Relaxed structures: P4/nmm SmSF(001) on Fm-3m SnTe(111)

7 cells of SmSF(001) on 6 of SnTe(111), with [120] along [10-1]; the film is strained by +4.1% and −4.2% in the plane and +0.5% along its normal. The learned potential PET-MAD placed the film on the substrate, for up to three pairs of terminations. DFT then relaxed up to 6 Å on each side of the interface, with the rest of the substrate held and the rest of the film rigid, and the same atoms of each slab alone.

The interface (42 F, 42 S, 42 Sm, 42 Sn and 42 Te atoms), relaxed in r2SCAN+rVV10:
210
Lattice="-8.9622 0 0 -2.2405 -11.6422 0 0 0 60.48" pbc="T T F"
Sn -6.779 -9.09 7.361
Sn -9.02 -5.209 7.361
Sn -2.298 -1.329 7.361
Te -4.51 -10.363 8.832
Te -6.75 -6.482 8.832
Te -8.991 -2.602 8.832
Te -8.921 -10.313 8.892
Te -2.199 -6.432 8.892
Te -4.44 -2.551 8.892
Sn -9.016 -7.785 10.581
Sn -2.295 -3.905 10.581
Sn -4.535 -0.024 10.581
Sn -4.511 -7.787 10.888
Sn -6.752 -3.907 10.888
Sn -0.03 -0.026 10.888
Te -2.263 -9.066 12.55
Te -6.685 -9.029 12.617
Te -4.503 -5.185 12.55
Te -8.926 -5.148 12.617
Te -6.744 -1.305 12.55
Te -2.204 -1.267 12.617
Sn -8.962 -10.349 14.423
Sn -4.481 -10.349 14.423
Sn -6.722 -6.468 14.423
Sn -2.24 -6.468 14.423
Sn -8.962 -2.587 14.423
Sn -4.481 -2.587 14.423
Te -8.962 -7.761 16.253
Te -4.481 -7.761 16.253
Te -6.722 -3.881 16.253
Te -2.24 -3.881 16.253
Te -4.481 0 16.253
Te 0 0 16.253
Sn -6.722 -9.055 18.082
Sn -2.24 -9.055 18.082
Sn -8.962 -5.174 18.082
Sn -4.481 -5.174 18.082
Sn -6.722 -1.294 18.082
Sn -2.24 -1.294 18.082
Te -8.962 -10.349 19.911
Te -4.481 -10.349 19.911
Te -6.722 -6.468 19.911
Te -2.24 -6.468 19.911
Te -8.962 -2.587 19.911
Te -4.481 -2.587 19.911
Sn -8.962 -7.761 21.741
Sn -4.481 -7.761 21.741
Sn -6.722 -3.881 21.741
Sn -2.24 -3.881 21.741
Sn -4.481 0 21.741
Sn 0 0 21.741
Te -6.722 -9.055 23.57
Te -2.24 -9.055 23.57
Te -8.962 -5.174 23.57
Te -4.481 -5.174 23.57
Te -6.722 -1.294 23.57
Te -2.24 -1.294 23.57
Sn -8.962 -10.349 25.399
Sn -4.481 -10.349 25.399
Sn -6.722 -6.468 25.399
Sn -2.24 -6.468 25.399
Sn -8.962 -2.587 25.399
Sn -4.481 -2.587 25.399
Te -8.974 -7.768 27.182
Te -4.468 -7.785 27.228
Te -2.234 -3.88 27.166
Te -6.696 -3.832 27.235
Te -8.971 -0.064 27.225
Te -4.533 -0.022 27.22
Sn -2.179 -9.031 28.845
Sn -4.434 -5.127 28.857
Sn -6.686 -1.248 28.887
Sn -6.645 -9.009 29.212
Sn -8.906 -5.124 29.2
Sn -2.201 -1.296 29.261
Te -6.586 -6.4 30.744
Te -2.176 -6.645 30.761
Te -4.496 -10.339 30.877
Te -4.549 -2.635 30.964
Te -9.126 -2.63 31.084
Te -8.94 -10.267 31.157
Sn -6.61 -11.612 32.342
Sn -8.746 -7.538 32.294
Sn -2.332 -4.077 32.307
S -7.176 -9.273 34.644
S -5.255 -5.941 34.614
S -8.792 -4.297 34.635
S -6.879 -0.986 34.63
S -3.652 -10.952 34.661
S -1.819 -7.668 34.668
S -3.332 -2.585 34.716
Sm -9.934 -10.146 35.614
Sm -4.472 -8.446 35.607
Sm -7.995 -6.788 35.59
Sm -2.552 -5.131 35.595
Sm -6.077 -3.47 35.608
Sm -0.612 -1.792 35.62
Sm -4.149 -0.12 35.64
F -8.953 -8.461 37.136
F -6.23 -7.616 37.149
F -9.754 -5.969 37.144
F -7.027 -5.124 37.141
F -8.162 -10.945 37.156
F -5.427 -10.1 37.156
F -2.71 -9.295 37.174
F -3.517 -6.795 37.153
F -4.31 -4.294 37.152
F -1.577 -3.467 37.151
F -7.828 -2.638 37.157
F -5.122 -1.809 37.157
F -2.371 -0.965 37.179
F -8.618 -0.146 37.16
Sm -3.668 -10.949 38.711
Sm -7.192 -9.283 38.704
Sm -1.747 -7.625 38.699
Sm -5.267 -5.961 38.701
Sm -8.792 -4.3 38.702
Sm -3.345 -2.635 38.7
Sm -6.864 -0.974 38.712
S -9.908 -10.119 39.576
S -4.467 -8.456 39.576
S -7.988 -6.793 39.576
S -2.546 -5.13 39.576
S -6.067 -3.467 39.576
S -0.626 -1.804 39.576
S -4.147 -0.14 39.576
S -3.668 -10.952 41.597
S -7.189 -9.289 41.597
S -1.747 -7.625 41.597
S -5.268 -5.962 41.597
S -8.789 -4.299 41.597
S -3.348 -2.636 41.597
S -6.869 -0.973 41.597
Sm -9.909 -10.121 42.474
Sm -4.468 -8.458 42.474
Sm -7.988 -6.795 42.474
Sm -2.547 -5.131 42.474
Sm -6.068 -3.468 42.474
Sm -0.627 -1.805 42.474
Sm -4.147 -0.142 42.474
F -8.148 -10.953 44.041
F -5.426 -10.122 44.02
F -2.707 -9.289 44.041
F -8.947 -8.459 44.02
F -6.228 -7.626 44.041
F -3.506 -6.796 44.02
F -9.748 -5.963 44.041
F -7.027 -5.133 44.02
F -4.307 -4.3 44.041
F -1.585 -3.47 44.02
F -7.828 -2.637 44.041
F -5.106 -1.807 44.02
F -2.386 -0.973 44.041
F -8.627 -0.143 44.02
Sm -3.666 -10.951 45.586
Sm -7.187 -9.288 45.586
Sm -1.746 -7.625 45.586
Sm -5.267 -5.962 45.586
Sm -8.788 -4.298 45.586
Sm -3.346 -2.635 45.586
Sm -6.867 -0.972 45.586
S -9.908 -10.119 46.464
S -4.467 -8.456 46.464
S -7.988 -6.793 46.464
S -2.546 -5.13 46.464
S -6.067 -3.467 46.464
S -0.626 -1.804 46.464
S -4.147 -0.14 46.464
S -3.668 -10.952 48.484
S -7.189 -9.289 48.484
S -1.747 -7.625 48.484
S -5.268 -5.962 48.484
S -8.789 -4.299 48.484
S -3.348 -2.636 48.484
S -6.869 -0.973 48.484
Sm -9.918 -10.123 49.302
Sm -4.476 -8.46 49.302
Sm -7.997 -6.797 49.302
Sm -2.556 -5.134 49.302
Sm -6.077 -3.47 49.302
Sm -0.635 -1.807 49.302
Sm -4.156 -0.144 49.302
F -8.149 -10.952 50.829
F -5.428 -10.119 50.812
F -2.708 -9.289 50.829
F -8.948 -8.456 50.812
F -6.229 -7.626 50.829
F -3.507 -6.793 50.812
F -9.75 -5.962 50.829
F -7.028 -5.13 50.812
F -4.309 -4.299 50.829
F -1.586 -3.466 50.812
F -7.829 -2.636 50.829
F -5.107 -1.803 50.812
F -2.388 -0.973 50.829
F -8.628 -0.14 50.812
Sm -3.67 -10.949 52.319
Sm -7.191 -9.285 52.319
Sm -1.75 -7.622 52.319
Sm -5.27 -5.959 52.319
Sm -8.791 -4.296 52.319
Sm -3.35 -2.633 52.319
Sm -6.871 -0.97 52.319
S -9.913 -10.117 53.264
S -4.471 -8.454 53.264
S -7.992 -6.791 53.264
S -2.551 -5.128 53.264
S -6.072 -3.464 53.264
S -0.63 -1.801 53.264
S -4.151 -0.138 53.264

The strained slab of P4/nmm SmSF(001) alone (42 F, 42 S and 42 Sm atoms), relaxed in r2SCAN+rVV10:
126
Lattice="-8.9622 0 0 -2.2405 -11.6422 0 0 0 32" pbc="T T F"
S -3.653 -10.969 6.614
S -7.174 -9.306 6.614
S -1.732 -7.642 6.614
S -5.253 -5.979 6.614
S -8.774 -4.316 6.614
S -3.333 -2.653 6.614
S -6.854 -0.99 6.614
Sm -9.894 -10.137 7.583
Sm -4.453 -8.474 7.583
Sm -7.974 -6.811 7.583
Sm -2.533 -5.148 7.583
Sm -6.053 -3.484 7.583
Sm -0.612 -1.821 7.583
Sm -4.133 -0.158 7.583
F -8.134 -10.97 9.134
F -5.414 -10.136 9.124
F -2.693 -9.307 9.134
F -8.935 -8.473 9.124
F -6.214 -7.644 9.134
F -3.494 -6.81 9.124
F -9.735 -5.981 9.134
F -7.015 -5.147 9.124
F -4.294 -4.317 9.134
F -1.573 -3.484 9.124
F -7.814 -2.654 9.134
F -5.094 -1.821 9.124
F -2.373 -0.991 9.134
F -8.615 -0.157 9.124
Sm -3.654 -10.969 10.675
Sm -7.175 -9.306 10.675
Sm -1.734 -7.643 10.675
Sm -5.255 -5.98 10.675
Sm -8.776 -4.317 10.675
Sm -3.334 -2.654 10.675
Sm -6.855 -0.99 10.675
S -9.896 -10.138 11.547
S -4.455 -8.475 11.547
S -7.976 -6.812 11.547
S -2.534 -5.148 11.547
S -6.055 -3.485 11.547
S -0.614 -1.822 11.547
S -4.135 -0.159 11.547
S -3.655 -10.97 13.568
S -7.176 -9.307 13.568
S -1.735 -7.644 13.568
S -5.256 -5.981 13.568
S -8.777 -4.318 13.568
S -3.336 -2.654 13.568
S -6.856 -0.991 13.568
Sm -9.897 -10.139 14.445
Sm -4.455 -8.476 14.445
Sm -7.976 -6.813 14.445
Sm -2.535 -5.15 14.445
Sm -6.056 -3.487 14.445
Sm -0.615 -1.824 14.445
Sm -4.135 -0.161 14.445
F -8.136 -10.971 16.012
F -5.414 -10.141 15.992
F -2.694 -9.308 16.012
F -8.935 -8.478 15.992
F -6.215 -7.645 16.012
F -3.494 -6.815 15.992
F -9.736 -5.981 16.012
F -7.014 -5.151 15.992
F -4.295 -4.318 16.012
F -1.573 -3.488 15.992
F -7.816 -2.655 16.012
F -5.094 -1.825 15.992
F -2.374 -0.992 16.012
F -8.615 -0.162 15.992
Sm -3.654 -10.97 17.558
Sm -7.175 -9.306 17.558
Sm -1.734 -7.643 17.558
Sm -5.255 -5.98 17.558
Sm -8.775 -4.317 17.558
Sm -3.334 -2.654 17.558
Sm -6.855 -0.991 17.558
S -9.896 -10.138 18.435
S -4.455 -8.475 18.435
S -7.976 -6.812 18.435
S -2.534 -5.148 18.435
S -6.055 -3.485 18.435
S -0.614 -1.822 18.435
S -4.135 -0.159 18.435
S -3.655 -10.97 20.455
S -7.176 -9.307 20.455
S -1.735 -7.644 20.455
S -5.256 -5.981 20.455
S -8.777 -4.318 20.455
S -3.336 -2.654 20.455
S -6.856 -0.991 20.455
Sm -9.905 -10.142 21.273
Sm -4.464 -8.479 21.273
Sm -7.985 -6.815 21.273
Sm -2.544 -5.152 21.273
Sm -6.064 -3.489 21.273
Sm -0.623 -1.826 21.273
Sm -4.144 -0.163 21.273
F -8.137 -10.97 22.8
F -5.415 -10.137 22.784
F -2.696 -9.307 22.8
F -8.936 -8.474 22.784
F -6.217 -7.644 22.8
F -3.495 -6.811 22.784
F -9.738 -5.981 22.8
F -7.016 -5.148 22.784
F -4.296 -4.318 22.8
F -1.574 -3.485 22.784
F -7.817 -2.655 22.8
F -5.095 -1.822 22.784
F -2.376 -0.991 22.8
F -8.616 -0.159 22.784
Sm -3.658 -10.967 24.29
Sm -7.179 -9.304 24.29
Sm -1.737 -7.641 24.29
Sm -5.258 -5.978 24.29
Sm -8.779 -4.314 24.29
Sm -3.338 -2.651 24.29
Sm -6.859 -0.988 24.29
S -9.9 -10.136 25.235
S -4.459 -8.472 25.235
S -7.98 -6.809 25.235
S -2.539 -5.146 25.235
S -6.059 -3.483 25.235
S -0.618 -1.82 25.235
S -4.139 -0.157 25.235
